Relaxed surfaces of YSc2O4 (Cmcm)

Miller indices refer to the conventional cell with roughly a = 3.2 Å, b = 9.8 Å, c = 10.1 Å. A slab's termination, or an adsorbate's site, needn't be the most stable one. Unless it was free, the lattice is the bulk crystal's, which may come from another functional.

A (130) slab (40 O, 20 Sc and 10 Y atoms), relaxed in r2SCAN:
70
Lattice="6.9703 0 0 0 10.2908 0 0 0 26.3215" pbc="T T F"
O 0.27 2.573 7.65
Y 5.053 2.573 7.899
Sc 0.951 0.776 8.325
O 3.12 1.182 8.258
O 3.12 3.964 8.258
Sc 0.951 4.37 8.325
O 5.838 0.226 8.547
O 5.838 4.919 8.547
Sc 3.871 5.798 8.792
Sc 3.871 9.638 8.792
Y 0.072 7.718 8.874
O 1.685 6.249 8.984
O 1.685 9.188 8.984
O 4.716 7.718 9.282
Y 2.865 2.573 10.064
O 5.134 2.573 10.059
O 1.008 1.192 10.442
O 1.008 3.953 10.442
Sc 5.847 0.678 10.622
Sc 5.847 4.467 10.622
O 3.825 5.226 10.837
O 3.825 10.21 10.837
Sc 1.75 5.895 11.091
Sc 1.75 9.541 11.091
O 6.608 6.301 11.291
O 6.608 9.135 11.291
Y 4.82 7.718 11.548
O 2.527 7.718 11.714
O 3.049 2.573 12.315
Y 0.761 2.573 12.367
O 5.896 1.199 12.793
O 5.896 3.946 12.793
Sc 3.766 0.69 12.885
Sc 3.766 4.455 12.885
O 1.732 0 13.161
O 1.732 5.145 13.161
Sc 6.669 5.836 13.437
Sc 6.669 9.6 13.437
O 4.539 6.344 13.528
O 4.539 9.092 13.528
O 0.416 7.718 14.006
Y 2.704 7.718 13.954
O 0.938 2.573 14.608
Y 5.615 2.573 14.774
O 3.827 1.156 15.03
O 3.827 3.989 15.03
Sc 1.715 0.75 15.23
Sc 1.715 4.395 15.23
O 6.61 0.081 15.485
O 6.61 5.064 15.485
Sc 4.588 5.824 15.7
Sc 4.588 9.613 15.7
O 2.456 6.338 15.879
O 2.456 9.098 15.879
Y 0.6 7.718 16.258
O 5.302 7.718 16.263
O 5.719 2.573 17.04
O 1.78 1.103 17.338
O 1.78 4.042 17.338
Y 3.393 2.573 17.447
Sc 6.564 0.653 17.53
Sc 6.564 4.492 17.53
O 4.597 5.372 17.774
O 4.597 10.064 17.774
Sc 2.514 5.921 17.997
Sc 2.514 9.515 17.997
O 0.345 6.327 18.063
O 0.345 9.109 18.063
Y 5.382 7.718 18.422
O 3.195 7.718 18.672

A (131) slab (40 O, 20 Sc and 10 Y atoms), relaxed in r2SCAN with the first 27 atoms held:
70
Lattice="6.9703 0 0 2.0951 10.5474 0 0 0 26.415" pbc="T T F"
O 3.828 4.26 11.335
Sc 1.795 4.893 11.747
O 6.607 5.323 11.997
Y 0.809 1.426 12.21
O 3.078 1.437 12.162
O 8.018 10.524 12.319
Sc 5.86 10.029 12.361
O 3.828 9.28 12.463
O 6.607 8.036 12.607
Sc 1.795 8.531 12.565
Y 4.751 6.587 12.715
O 2.482 6.576 12.764
O 5.923 2.69 12.928
Sc 3.765 3.12 13.178
O 1.732 3.753 13.591
Sc 6.67 4.386 14.003
O 4.512 4.816 14.253
O 0.983 0.93 14.418
Y 5.684 0.92 14.466
Sc 3.765 9.522 14.617
O 5.923 10.017 14.575
O 8.703 8.773 14.719
Sc 6.67 8.025 14.821
O 4.512 7.529 14.863
Y 2.656 6.08 14.971
O 7.358 6.069 15.02
O 3.828 2.183 15.184
O 7.241 2.508 7.659
Y 5.043 2.287 7.805
O 5.807 0.064 7.947
O 3.081 0.972 7.873
Sc 0.956 0.6 7.964
Y 2.049 7.696 8.148
O 3.755 9.132 8.142
Sc 5.919 9.595 8.112
O 6.885 7.838 8.231
O 3.189 3.616 8.572
Sc 1.054 4.144 8.604
O 5.989 4.793 9.172
Sc 3.935 5.319 9.391
O 1.745 5.847 9.755
O 5.18 1.948 9.944
Y 2.904 1.921 9.993
O 1.004 0.513 10.071
Sc 7.938 10.517 10.116
O 5.883 9.828 10.202
Y 6.82 7.01 10.278
Sc 3.881 9.023 10.321
O 1.751 8.535 10.35
O 4.566 7.075 10.477
O 1.038 3.217 10.659
Sc 5.88 3.648 10.939
Sc 1.669 2.61 15.391
O 6.587 3.166 15.791
Sc 4.62 3.911 16.25
O 2.457 4.323 16.497
O 5.839 0.421 16.704
O 3.892 9.5 16.729
Y 3.551 0.447 16.885
Sc 8.701 9.022 16.853
O 2.445 7.088 17.019
Sc 4.583 7.555 17.012
O 6.665 8.137 16.953
O 5.225 5.636 17.174
O 1.739 1.734 17.336
Y 7.409 5.78 17.295
Sc 6.523 2.234 17.688
O 4.428 2.57 17.931
Sc 2.472 3.278 18.259
O 7.541 3.9 18.519
